Relaxed structures from a DFT study of N on O's site in amorphous In-Ga-Zn oxide (In:Ga:Zn = 1:4:1)

They can include metastable forms and reference structures, such as a clean host or a free molecule. Learned potentials proposed many of the starting structures, and made any amorphous part.

A periodic cell (Ga48In12NO101Zn12, charge +1), relaxed in r2SCAN:
174
Lattice="12.8658 0 0 0 12.8658 0 0 0 12.8658" pbc="T T T"
O 8.92 11.892 0.098
O 10.334 1.738 0.152
O 12.599 3.597 0.433
Ga 9.745 6.64 0.392
O 7.384 1.894 0.484
In 6.486 6.964 0.485
O 1.71 6.872 0.575
O 4.24 0.46 0.749
Ga 8.855 0.791 0.73
Ga 7.897 3.837 0.723
Ga 4.2 11.303 0.746
Zn 4.591 4.454 0.759
O 9.564 4.75 0.799
O 11.524 6.997 0.788
O 0.218 9.283 0.886
Zn 8.041 9.515 0.986
N 9.351 10.818 1.059
O 2.295 11.643 1.07
Zn 12.223 5.28 1.181
Ga 5.71 1.506 1.322
Ga 11.59 2.338 1.361
O 6.345 8.821 1.446
In 2.026 0.881 1.457
O 6.627 5.117 1.493
O 12.798 1.051 1.887
O 3.083 4.541 1.975
Ga 1.97 5.963 2.135
O 5.311 3.019 2.284
O 9.23 6.887 2.263
O 9.402 0.563 2.501
Ga 12.535 9.623 2.545
O 4.426 10.729 2.539
O 8.109 3.336 2.647
Ga 9.968 11.641 2.598
O 6.409 0.464 2.747
O 11.82 11.36 2.66
O 0.371 5.407 2.814
O 11.008 3.198 2.898
In 9.517 4.864 2.995
Ga 5.602 9.358 3.014
Zn 2.549 10.903 3.023
O 2.453 2.094 3.067
O 2.911 7.244 3.126
Ga 3.775 3.378 3.321
Ga 6.506 4.285 3.316
Ga 12.811 12.734 3.31
O 1.226 9.681 3.523
O 1.727 12.572 3.631
Ga 9.954 7.697 3.708
O 11.274 8.914 3.684
In 8.06 1.528 3.867
O 5.636 7.731 3.909
O 4.833 4.811 4.082
Ga 4.263 6.498 4.136
O 6.526 10.603 4.092
Ga 5.726 12.286 4.099
O 7.613 5.544 4.298
O 8.4 8.541 4.398
O 9.511 11.39 4.404
Ga 11.285 2.287 4.495
O 10.544 6.008 4.49
Ga 2.038 8.285 4.468
Ga 2.8 0.972 4.584
O 11.795 0.5 4.683
O 4.219 2.178 4.792
O 0.429 7.513 4.836
O 6.889 3.071 4.925
In 12.8 5.484 4.859
Ga 8.122 10.294 4.944
Ga 7.194 7.222 5.015
O 4.066 12.348 4.962
O 9.619 2.072 5.227
O 3.349 9.401 5.223
O 6.793 0.402 5.39
O 12.439 3.379 5.368
Ga 12.109 8.855 5.503
Ga 10.907 11.92 5.571
O 3.381 6.906 5.705
Ga 5.717 1.961 5.795
O 12.207 10.69 5.802
O 1.746 4.852 5.889
Zn 7.696 4.462 6.058
O 1.875 1.541 6.159
Ga 3.521 11.029 6.177
O 10.613 8.152 6.348
Ga 1.094 3.225 6.409
Ga 10.188 6.07 6.414
O 6.133 7.641 6.504
Ga 4.421 8.353 6.53
O 8.475 6.791 6.57
O 1.79 11.557 6.601
O 8.072 10.594 6.741
O 9.454 4.343 6.865
O 11.955 5.851 6.873
Zn 8.01 12.691 7.033
Ga 9.713 2.529 7.056
O 0.477 8.703 7.053
O 4.836 10.136 7.108
O 10.147 12.545 7.086
Ga 2.656 5.983 7.211
Zn 9.14 8.884 7.25
O 6.464 5.053 7.431
Ga 1.9 0.318 7.539
O 5.233 2.294 7.512
Ga 0.573 10.459 7.539
O 8.264 1.658 7.755
Ga 7.163 6.776 7.924
Ga 12.703 7.197 7.888
O 11.222 2.004 7.972
O 3.454 4.484 8.013
O 3.735 7.566 8.069
O 3.577 12.62 8.172
O 0.916 3.282 8.264
Ga 5.247 4.037 8.274
In 6.482 10.399 8.351
O 6.504 12.524 8.362
Ga 11.398 12.836 8.426
O 1.36 6.37 8.527
O 7.704 8.633 8.536
O 0.465 0.373 8.649
O 12.014 10.95 8.603
Ga 5.072 0.911 8.832
Ga 12.086 3.233 9.02
O 1.98 10.133 8.953
Ga 2.505 3.486 9.252
O 11.621 7.718 9.296
Ga 3.016 8.633 9.359
Ga 7.984 1.531 9.566
O 3.458 1.991 9.645
O 11.104 4.681 9.553
O 7.818 6.338 9.602
Ga 3.27 11.439 9.626
O 6.293 2.19 9.866
O 4.364 9.935 9.878
O 5.17 4.684 10.04
O 10.859 0.108 10.201
O 9.197 2.763 10.201
In 8.93 4.781 10.341
In 11.883 9.715 10.3
Ga 11.495 6.262 10.423
Zn 1.643 6.149 10.484
O 6.928 10.362 10.462
O 4.933 12.751 10.505
In 8.255 8.285 10.605
O 12.497 2.333 10.678
O 3.131 7.372 10.723
O 9.828 9.768 10.677
O 8.099 0.147 10.814
In 0.369 0.213 10.764
Zn 4.893 6.426 10.758
O 1.955 4.206 10.856
Zn 9.607 11.642 11.047
O 2.35 12.187 11.045
Zn 10.569 1.818 11.119
Ga 6.561 12.071 11.102
Ga 5.966 3.452 11.155
O 9.901 6.402 11.329
O 6.066 7.948 11.336
O 0.665 8.773 11.259
O 0.036 6.102 11.536
Ga 5.318 9.643 11.478
In 3.64 1.192 11.588
O 12.559 11.368 11.626
O 7.419 4.346 11.846
Ga 0.794 3.236 11.877
O 1.679 1.63 12.352
In 1.406 10.46 12.4
O 4.838 2.818 12.456
O 3.636 9.644 12.613
O 5.777 11.165 12.599
Ga 0.162 7.674 12.736
Zn 3.273 7.705 12.727
O 4.607 6.228 12.799
O 8.347 7.839 12.763

A periodic cell (Ga48In12NO101Zn12, charge +1), relaxed in HSE06:
174
Lattice="12.8658 0 0 0 12.8658 0 0 0 12.8658" pbc="T T T"
O 8.934 11.905 0.118
O 10.344 1.726 0.162
O 12.593 3.596 0.416
Ga 9.755 6.628 0.397
O 7.392 1.901 0.507
In 6.486 6.972 0.483
O 1.705 6.898 0.608
O 4.264 0.454 0.736
Ga 8.86 0.8 0.748
Ga 7.885 3.844 0.73
Ga 4.206 11.297 0.728
Zn 4.589 4.458 0.756
O 9.547 4.75 0.817
O 11.531 6.988 0.786
O 0.196 9.303 0.887
Zn 8.08 9.486 0.962
O 2.3 11.657 1.049
N 9.313 10.859 1.083
Zn 12.259 5.285 1.183
Ga 5.716 1.504 1.331
In 2.032 0.88 1.446
Ga 11.598 2.345 1.361
O 6.627 5.13 1.487
O 6.379 8.805 1.461
O 12.811 1.062 1.886
O 3.081 4.535 1.974
Ga 1.982 5.963 2.147
O 5.321 3.024 2.279
O 9.249 6.897 2.266
O 9.387 0.572 2.519
Ga 12.528 9.632 2.549
O 4.417 10.697 2.509
Ga 9.969 11.659 2.605
O 8.107 3.358 2.662
O 11.818 11.369 2.67
O 6.408 0.484 2.769
O 0.386 5.409 2.829
O 11.003 3.195 2.896
O 2.492 2.068 3.047
In 9.516 4.874 2.989
Ga 5.613 9.363 3.003
Zn 2.544 10.909 2.991
O 2.914 7.229 3.15
Ga 3.789 3.372 3.309
Ga 6.507 4.302 3.314
Ga 12.815 12.746 3.303
O 1.234 9.674 3.499
O 1.725 12.571 3.625
Ga 9.956 7.699 3.723
O 11.288 8.9 3.688
In 8.054 1.555 3.873
O 5.628 7.751 3.926
O 4.832 4.816 4.061
O 6.53 10.619 4.078
Ga 5.742 12.303 4.12
Ga 4.272 6.502 4.154
O 7.601 5.561 4.299
O 8.397 8.545 4.404
O 9.521 11.376 4.401
Ga 11.277 2.291 4.493
O 10.541 6.001 4.481
Ga 2.032 8.291 4.453
Ga 2.809 0.964 4.572
O 11.791 0.503 4.67
O 4.217 2.178 4.796
O 6.885 3.082 4.928
In 12.809 5.489 4.866
O 0.441 7.516 4.858
Ga 8.12 10.3 4.933
Ga 7.187 7.234 5.02
O 4.068 12.333 4.95
O 9.618 2.066 5.232
O 3.335 9.374 5.241
O 6.792 0.424 5.399
O 12.44 3.379 5.357
Ga 12.106 8.851 5.515
Ga 10.916 11.918 5.56
O 3.407 6.878 5.728
Ga 5.713 1.981 5.798
O 12.205 10.685 5.81
O 1.734 4.843 5.9
O 1.87 1.53 6.138
Zn 7.689 4.481 6.057
Ga 3.517 11.008 6.158
O 10.597 8.149 6.325
Ga 1.086 3.213 6.4
Ga 10.183 6.064 6.399
O 6.134 7.637 6.516
Ga 4.418 8.338 6.543
O 8.475 6.788 6.567
O 1.797 11.535 6.604
O 8.062 10.591 6.727
O 9.453 4.34 6.848
O 11.945 5.862 6.859
Zn 8.002 12.7 7.042
Ga 9.712 2.531 7.058
O 0.444 8.699 7.076
O 4.83 10.13 7.102
O 10.151 12.532 7.074
Ga 2.649 5.974 7.214
Zn 9.13 8.883 7.237
Ga 1.889 0.304 7.511
O 5.246 2.308 7.518
O 6.472 5.06 7.45
Ga 0.568 10.451 7.552
O 8.285 1.65 7.78
Ga 7.18 6.774 7.928
Ga 12.692 7.185 7.897
O 11.215 2.003 7.975
O 3.455 4.49 8.027
O 3.706 7.578 8.075
O 3.554 12.643 8.182
O 0.924 3.246 8.255
Ga 5.245 4.048 8.279
In 6.479 10.399 8.325
O 6.484 12.515 8.356
Ga 11.381 12.824 8.418
O 1.347 6.35 8.518
O 7.697 8.635 8.53
O 0.448 0.351 8.615
O 12.01 10.939 8.618
Ga 5.067 0.919 8.833
Ga 12.1 3.209 9.025
O 1.97 10.141 8.958
Ga 2.502 3.477 9.245
O 11.625 7.696 9.315
Ga 3.01 8.648 9.365
Ga 7.993 1.54 9.586
O 11.137 4.657 9.57
O 7.871 6.351 9.598
Ga 3.256 11.454 9.623
O 3.484 2.013 9.66
O 6.3 2.181 9.874
O 4.34 9.949 9.88
O 5.193 4.695 10.039
O 10.851 0.104 10.191
O 9.201 2.77 10.225
In 11.869 9.702 10.303
In 8.936 4.781 10.366
Ga 11.508 6.239 10.439
O 6.908 10.359 10.427
Zn 1.641 6.143 10.472
O 4.918 12.755 10.5
In 8.236 8.299 10.593
In 0.357 0.183 10.716
O 12.521 2.292 10.679
O 3.121 7.379 10.72
O 9.819 9.758 10.687
O 8.087 0.134 10.804
O 1.93 4.196 10.836
Zn 4.879 6.43 10.77
O 2.328 12.209 11.031
Zn 10.578 1.81 11.127
Ga 5.967 3.451 11.149
Zn 9.605 11.641 11.063
Ga 6.546 12.064 11.066
O 6.066 7.957 11.336
O 0.646 8.795 11.274
O 9.928 6.351 11.354
O 0.053 6.124 11.546
Ga 5.304 9.645 11.461
In 3.651 1.202 11.59
O 12.55 11.371 11.613
O 7.42 4.332 11.847
Ga 0.805 3.212 11.879
O 1.726 1.656 12.378
O 4.843 2.827 12.449
In 1.38 10.475 12.406
O 3.626 9.652 12.601
O 5.772 11.156 12.568
Ga 0.161 7.687 12.745
Zn 3.263 7.711 12.723
O 8.351 7.815 12.741
O 4.613 6.243 12.805

A periodic cell (Ga48In12NO101Zn12, net moment 1 μB), relaxed in r2SCAN:
174
Lattice="12.8658 0 0 0 12.8658 0 0 0 12.8658" pbc="T T T"
O 4.699 6.328 0.035
O 10.302 1.546 0.111
O 12.532 3.534 0.401
Ga 9.732 6.689 0.358
O 7.406 1.903 0.463
Ga 8.758 0.634 0.629
O 1.736 6.88 0.601
In 6.591 7.095 0.578
Zn 7.862 10.044 0.602
Ga 7.98 3.853 0.749
O 4.215 0.48 0.765
Zn 4.68 4.528 0.793
O 11.509 6.971 0.817
Ga 4.163 11.307 0.768
O 9.647 4.787 0.855
O 0.185 9.256 0.925
O 2.272 11.64 1.098
Zn 12.101 5.191 1.238
Ga 5.706 1.562 1.268
Ga 11.552 2.231 1.303
In 2.035 0.89 1.44
O 6.39 8.989 1.411
O 6.696 5.159 1.487
O 12.802 0.967 1.819
O 3.108 4.52 1.94
N 9.195 10.018 2.01
Ga 1.963 5.92 2.134
O 9.107 6.92 2.208
O 5.348 3.055 2.279
O 9.289 0.373 2.405
O 8.153 3.359 2.65
Ga 12.547 9.553 2.605
O 4.411 10.745 2.558
O 11.793 11.306 2.629
O 6.385 0.492 2.696
Ga 9.958 11.56 2.739
O 11.001 3.083 2.83
O 0.381 5.31 2.784
Ga 9.581 8.439 3.037
Ga 5.634 9.393 3.004
O 2.451 2.092 3.063
In 9.521 4.971 3.061
O 2.898 7.203 3.144
Zn 2.543 10.89 3.058
Ga 3.794 3.376 3.303
Ga 6.533 4.293 3.32
Ga 12.807 12.687 3.268
O 1.234 9.657 3.564
O 11.269 8.769 3.668
O 1.712 12.561 3.65
In 8.077 1.535 3.823
O 5.68 7.729 3.84
O 4.848 4.821 4.066
Ga 4.292 6.515 4.131
O 6.502 10.66 4.103
Ga 5.699 12.338 4.061
O 7.634 5.542 4.305
Ga 11.324 2.264 4.444
Ga 2.026 8.23 4.503
O 8.368 8.645 4.467
O 9.473 11.462 4.542
O 11.784 0.442 4.642
Ga 2.805 0.969 4.578
O 10.667 5.65 4.586
O 4.255 2.151 4.744
In 12.79 5.399 4.845
O 0.415 7.436 4.786
O 6.907 3.079 4.922
Ga 7.257 7.225 5.005
Ga 8.046 10.379 5.037
O 4.056 12.343 4.966
O 9.655 2.075 5.178
O 3.359 9.364 5.207
O 6.817 0.413 5.328
O 12.526 3.272 5.343
Ga 12.027 8.71 5.468
Ga 10.937 11.905 5.633
O 3.397 6.889 5.715
Ga 5.738 1.96 5.794
O 12.165 10.585 5.777
O 1.782 4.819 5.912
Zn 7.706 4.449 6.093
Ga 3.527 10.988 6.143
O 1.931 1.51 6.184
Ga 1.139 3.193 6.43
Ga 10.224 6.032 6.379
O 6.137 7.598 6.459
O 10.659 8.065 6.522
Ga 4.441 8.326 6.537
O 8.477 6.772 6.561
O 1.801 11.514 6.618
O 8.075 10.612 6.828
O 11.997 5.78 6.916
Ga 9.761 2.535 7.002
O 9.436 4.341 6.968
O 0.51 8.631 6.979
Zn 8.002 12.702 7.026
O 4.83 10.109 7.101
O 10.193 12.567 7.133
Ga 2.718 5.924 7.232
Zn 9.109 8.829 7.25
Ga 0.528 10.385 7.445
Ga 1.923 0.281 7.549
O 5.178 2.225 7.489
O 6.466 5.006 7.483
O 8.245 1.702 7.612
Ga 7.143 6.745 7.91
Ga 12.725 7.157 7.88
O 11.254 2.015 7.958
O 3.534 4.447 8.056
O 3.826 7.515 8.092
O 6.401 12.52 8.188
O 0.952 3.272 8.282
O 3.557 12.565 8.256
Ga 5.34 3.929 8.411
In 6.441 10.436 8.4
Ga 11.468 12.852 8.44
O 1.433 6.404 8.548
O 7.635 8.632 8.528
O 12.055 10.942 8.578
O 0.513 0.375 8.681
Ga 5.073 0.856 8.831
O 1.922 10.006 8.948
Ga 12.104 3.25 9.013
Ga 2.545 3.474 9.269
O 11.705 7.718 9.327
Ga 7.985 1.677 9.419
Ga 3.016 8.541 9.352
O 11.151 4.706 9.566
O 7.832 6.354 9.595
Ga 3.127 11.319 9.584
O 3.507 1.98 9.658
O 6.358 2.508 9.692
O 4.349 9.934 9.854
O 9.264 2.796 10.114
O 5.146 4.744 10.145
O 10.966 0.089 10.22
In 8.975 4.805 10.281
In 11.932 9.718 10.289
O 8.17 0.172 10.417
Zn 1.666 6.125 10.515
Ga 11.538 6.273 10.452
O 6.939 10.417 10.499
O 5.235 0.115 10.622
In 8.236 8.317 10.577
O 9.856 9.801 10.64
O 12.493 2.336 10.668
In 0.424 0.229 10.808
Zn 4.945 6.481 10.831
O 3.144 7.359 10.768
Zn 9.555 11.676 10.827
O 1.973 4.184 10.871
O 2.435 12.177 11.046
Zn 10.551 1.793 11.085
Ga 6.025 3.524 11.205
O 9.922 6.409 11.326
O 0.65 8.734 11.31
Ga 6.784 12.13 11.289
O 6.071 8.014 11.352
Ga 5.293 9.696 11.456
In 3.699 1.176 11.586
O 0.061 6.055 11.578
O 12.637 11.35 11.62
Ga 0.778 3.235 11.872
O 7.536 4.34 11.86
O 1.69 1.615 12.317
O 4.909 2.829 12.488
In 1.415 10.402 12.452
O 3.586 9.658 12.616
O 5.719 11.15 12.623
O 8.397 7.998 12.705
O 8.323 11.886 12.668
Ga 0.163 7.627 12.782
Zn 3.303 7.715 12.777

A periodic cell (Ga48In12NO101Zn12, net moment 1 μB), relaxed in HSE06:
174
Lattice="12.8658 0 0 0 12.8658 0 0 0 12.8658" pbc="T T T"
O 4.719 6.346 0.036
O 10.323 1.552 0.108
O 12.547 3.533 0.383
Ga 9.751 6.642 0.353
O 7.408 1.94 0.493
Ga 8.769 0.694 0.643
O 1.751 6.926 0.64
In 6.607 7.096 0.578
O 4.241 0.456 0.747
Zn 7.614 10.299 0.718
Ga 7.963 3.871 0.77
Zn 4.689 4.54 0.802
O 11.528 6.943 0.813
Ga 4.168 11.29 0.762
O 9.634 4.771 0.892
O 0.157 9.265 0.921
O 2.273 11.646 1.078
Ga 5.707 1.563 1.275
Ga 11.573 2.237 1.295
Zn 12.135 5.178 1.261
In 2.04 0.88 1.422
O 6.684 5.165 1.504
O 6.369 8.954 1.459
O 12.817 0.965 1.801
O 3.116 4.522 1.944
N 9.095 10.066 1.995
Ga 1.979 5.924 2.144
O 9.129 6.928 2.209
O 5.354 3.049 2.288
O 9.271 0.389 2.412
O 4.38 10.698 2.54
Ga 12.517 9.561 2.598
O 11.771 11.318 2.609
O 6.384 0.494 2.705
O 8.151 3.38 2.68
Ga 9.941 11.574 2.731
O 11.016 3.07 2.82
O 0.41 5.299 2.802
O 2.491 2.059 3.033
Ga 9.533 8.473 3.004
Ga 5.598 9.372 3.038
Zn 2.517 10.894 3.03
In 9.501 4.998 3.07
O 2.891 7.188 3.184
Ga 12.796 12.692 3.247
Ga 3.802 3.366 3.295
Ga 6.529 4.303 3.333
O 1.214 9.654 3.539
O 11.222 8.803 3.65
O 1.696 12.558 3.641
In 8.07 1.56 3.833
O 5.651 7.734 3.899
O 4.839 4.814 4.062
O 6.485 10.67 4.095
Ga 5.709 12.357 4.082
Ga 4.281 6.502 4.168
O 7.619 5.559 4.315
Ga 11.32 2.263 4.435
Ga 1.995 8.24 4.489
O 8.34 8.654 4.455
O 9.468 11.45 4.531
O 11.776 0.438 4.62
Ga 2.807 0.954 4.56
O 10.671 5.628 4.582
O 4.246 2.144 4.751
In 12.789 5.4 4.849
O 0.386 7.447 4.768
O 6.9 3.089 4.935
O 4.049 12.323 4.947
Ga 7.249 7.235 5.03
Ga 8.031 10.383 5.028
O 9.658 2.064 5.176
O 3.336 9.332 5.221
O 6.812 0.435 5.332
O 12.522 3.266 5.336
Ga 12 8.712 5.458
Ga 10.934 11.902 5.614
Ga 5.728 1.978 5.8
O 3.413 6.86 5.753
O 12.157 10.581 5.774
O 1.773 4.806 5.914
Zn 7.702 4.462 6.103
Ga 3.522 10.962 6.121
O 1.922 1.49 6.156
Ga 1.138 3.176 6.41
Ga 10.224 6.034 6.366
O 6.144 7.597 6.495
O 10.643 8.071 6.514
O 8.481 6.775 6.564
Ga 4.438 8.306 6.556
O 1.807 11.489 6.619
O 8.058 10.612 6.815
O 9.445 4.34 6.944
O 11.995 5.798 6.894
Ga 9.771 2.541 6.995
O 0.496 8.623 6.97
Zn 7.99 12.711 7.04
O 4.824 10.101 7.089
O 10.201 12.547 7.122
Ga 2.714 5.902 7.237
Zn 9.103 8.838 7.26
Ga 0.521 10.37 7.444
Ga 1.913 0.265 7.519
O 5.198 2.236 7.502
O 6.488 5.012 7.516
O 8.267 1.705 7.621
Ga 7.171 6.747 7.93
Ga 12.73 7.152 7.875
O 11.253 2.005 7.955
O 3.547 4.445 8.067
O 3.811 7.527 8.112
O 6.373 12.509 8.177
O 0.977 3.22 8.263
O 3.537 12.587 8.262
Ga 5.354 3.935 8.427
In 6.435 10.434 8.381
Ga 11.462 12.832 8.429
O 1.425 6.372 8.533
O 7.636 8.644 8.549
O 12.053 10.918 8.583
O 0.504 0.345 8.652
Ga 5.07 0.858 8.835
Ga 12.136 3.215 9.004
O 1.918 10.008 8.951
Ga 2.557 3.453 9.256
O 11.734 7.695 9.339
Ga 8.006 1.699 9.421
Ga 3.027 8.564 9.363
O 11.208 4.673 9.555
O 7.899 6.37 9.598
Ga 3.106 11.334 9.573
O 3.548 1.992 9.673
O 6.375 2.508 9.705
O 4.338 9.963 9.85
O 9.274 2.807 10.138
O 10.974 0.083 10.207
O 5.171 4.752 10.153
O 8.183 0.153 10.348
In 8.995 4.808 10.316
In 11.926 9.698 10.289
Ga 11.591 6.231 10.447
Zn 1.693 6.114 10.493
O 6.92 10.441 10.482
O 5.245 0.118 10.64
In 8.221 8.328 10.598
O 9.856 9.792 10.642
O 12.53 2.298 10.663
In 0.43 0.211 10.771
O 1.97 4.166 10.845
Zn 4.947 6.49 10.84
O 3.147 7.374 10.77
Zn 9.565 11.672 10.81
O 2.428 12.207 11.026
Zn 10.574 1.786 11.078
Ga 6.036 3.524 11.211
O 10.006 6.317 11.345
O 6.067 8.04 11.34
O 0.639 8.751 11.327
Ga 6.804 12.152 11.255
Ga 5.297 9.713 11.433
In 3.713 1.184 11.59
O 0.112 6.066 11.58
O 12.643 11.353 11.599
Ga 0.8 3.218 11.866
O 7.54 4.337 11.871
O 1.73 1.629 12.33
O 4.919 2.83 12.493
In 1.387 10.406 12.463
O 3.59 9.692 12.587
O 8.393 7.844 12.665
O 5.78 11.115 12.664
O 8.294 11.983 12.658
Ga 0.171 7.623 12.787
Zn 3.314 7.73 12.769

A periodic cell (Ga48In12NO101Zn12, charge -1), relaxed in r2SCAN:
174
Lattice="12.8658 0 0 0 12.8658 0 0 0 12.8658" pbc="T T T"
O 4.716 6.319 0.021
O 10.325 1.603 0.091
O 12.563 3.537 0.404
Ga 9.745 6.658 0.356
O 7.407 1.957 0.482
Ga 8.784 0.719 0.639
O 1.767 6.902 0.615
In 6.604 7.086 0.592
O 4.231 0.463 0.759
Ga 7.98 3.871 0.777
Zn 4.699 4.53 0.802
O 11.53 6.936 0.821
Zn 7.602 10.345 0.807
Ga 4.178 11.295 0.778
O 9.656 4.775 0.891
O 0.187 9.245 0.934
O 2.275 11.64 1.086
Ga 5.714 1.556 1.276
Ga 11.572 2.239 1.305
Zn 12.091 5.164 1.284
In 2.035 0.882 1.442
O 6.254 8.95 1.412
O 6.678 5.144 1.516
O 12.807 0.961 1.811
O 3.124 4.524 1.942
N 9.056 10.102 1.963
Ga 1.974 5.92 2.135
O 9.095 6.945 2.204
O 5.349 3.034 2.3
O 9.329 0.435 2.394
Ga 12.471 9.566 2.591
O 4.385 10.746 2.573
O 6.395 0.458 2.682
O 8.164 3.372 2.683
O 11.762 11.323 2.652
Ga 9.885 11.536 2.669
O 11.041 3.102 2.827
O 0.409 5.284 2.797
Ga 9.463 8.575 2.905
Ga 5.593 9.369 3.038
Zn 2.504 10.876 3.033
O 2.457 2.09 3.06
In 9.494 5.032 3.082
O 2.887 7.198 3.171
Ga 3.796 3.373 3.309
Ga 6.535 4.283 3.345
Ga 12.791 12.684 3.267
O 11.185 8.781 3.638
O 1.182 9.664 3.553
O 1.709 12.563 3.631
In 8.097 1.526 3.829
O 5.665 7.717 3.889
O 4.841 4.811 4.082
Ga 5.695 12.329 4.065
Ga 4.28 6.504 4.157
O 6.431 10.63 4.165
O 7.623 5.548 4.329
Ga 11.341 2.273 4.436
Ga 1.981 8.247 4.49
O 8.379 8.634 4.505
O 9.444 11.557 4.529
Ga 2.809 0.957 4.57
O 10.673 5.608 4.615
O 11.828 0.465 4.673
O 0.372 7.436 4.745
O 4.255 2.144 4.752
O 6.912 3.078 4.94
In 12.794 5.392 4.851
Ga 7.263 7.238 5.03
Ga 8.065 10.393 4.964
O 4.05 12.343 4.975
O 9.675 2.081 5.174
O 3.34 9.348 5.192
O 6.816 0.416 5.314
O 12.535 3.272 5.356
Ga 11.968 8.705 5.414
Ga 10.918 11.926 5.605
O 3.401 6.877 5.743
Ga 5.743 1.953 5.799
O 12.121 10.576 5.777
O 1.8 4.812 5.908
Zn 7.716 4.45 6.11
Ga 3.513 10.968 6.123
O 1.933 1.496 6.173
Ga 1.161 3.185 6.418
Ga 10.234 6.027 6.398
O 6.14 7.589 6.492
Ga 4.439 8.311 6.547
O 8.486 6.763 6.584
O 10.674 8.051 6.553
O 1.786 11.498 6.605
O 8.066 10.607 6.782
O 12.015 5.772 6.918
O 0.523 8.623 6.933
Ga 9.774 2.532 6.994
O 9.445 4.336 6.989
Zn 8.008 12.686 7.022
O 4.797 10.094 7.108
O 10.194 12.563 7.135
Ga 2.727 5.914 7.243
Zn 9.09 8.838 7.204
Ga 0.495 10.37 7.413
Ga 1.907 0.263 7.531
O 5.186 2.223 7.496
O 6.485 5.002 7.508
O 8.242 1.708 7.579
Ga 7.158 6.748 7.935
Ga 12.734 7.17 7.859
O 11.258 2.003 7.961
O 3.553 4.44 8.059
O 3.836 7.51 8.114
O 6.354 12.506 8.125
O 0.984 3.244 8.272
O 3.536 12.565 8.256
Ga 5.361 3.92 8.427
In 6.446 10.431 8.367
Ga 11.465 12.833 8.441
O 1.436 6.395 8.54
O 7.642 8.643 8.534
O 12.052 10.927 8.58
O 0.509 0.362 8.674
Ga 5.064 0.839 8.821
O 1.907 9.994 8.947
Ga 12.136 3.233 8.995
Ga 2.569 3.46 9.265
O 11.743 7.705 9.332
Ga 8.004 1.693 9.387
Ga 3.026 8.55 9.359
O 11.194 4.685 9.54
O 7.853 6.365 9.614
Ga 3.1 11.315 9.573
O 3.538 1.975 9.663
O 6.38 2.518 9.699
O 4.337 9.953 9.859
O 9.268 2.8 10.12
O 8.188 0.107 10.236
O 10.993 0.095 10.23
O 5.153 4.741 10.157
In 8.995 4.814 10.299
In 11.933 9.7 10.294
Ga 11.599 6.239 10.439
Zn 1.702 6.122 10.504
O 6.921 10.437 10.484
O 5.262 0.12 10.631
In 8.213 8.349 10.602
O 9.858 9.806 10.63
O 12.527 2.336 10.662
In 0.432 0.227 10.805
Zn 4.966 6.488 10.825
O 3.156 7.369 10.775
Zn 9.575 11.682 10.835
O 2.004 4.176 10.863
O 2.442 12.196 11.037
Zn 10.582 1.812 11.065
Ga 6.045 3.528 11.219
O 10.014 6.33 11.335
O 6.055 8.037 11.326
O 0.652 8.724 11.322
Ga 6.83 12.161 11.25
Ga 5.309 9.718 11.448
In 3.713 1.174 11.592
O 0.116 6.036 11.579
O 12.651 11.343 11.611
Ga 0.8 3.247 11.871
O 7.549 4.351 11.876
O 1.711 1.625 12.325
O 4.919 2.825 12.494
In 1.408 10.388 12.464
O 8.373 7.806 12.646
O 3.598 9.687 12.603
O 8.294 12.049 12.606
O 5.795 11.132 12.68
Ga 0.174 7.608 12.794
Zn 3.339 7.725 12.777
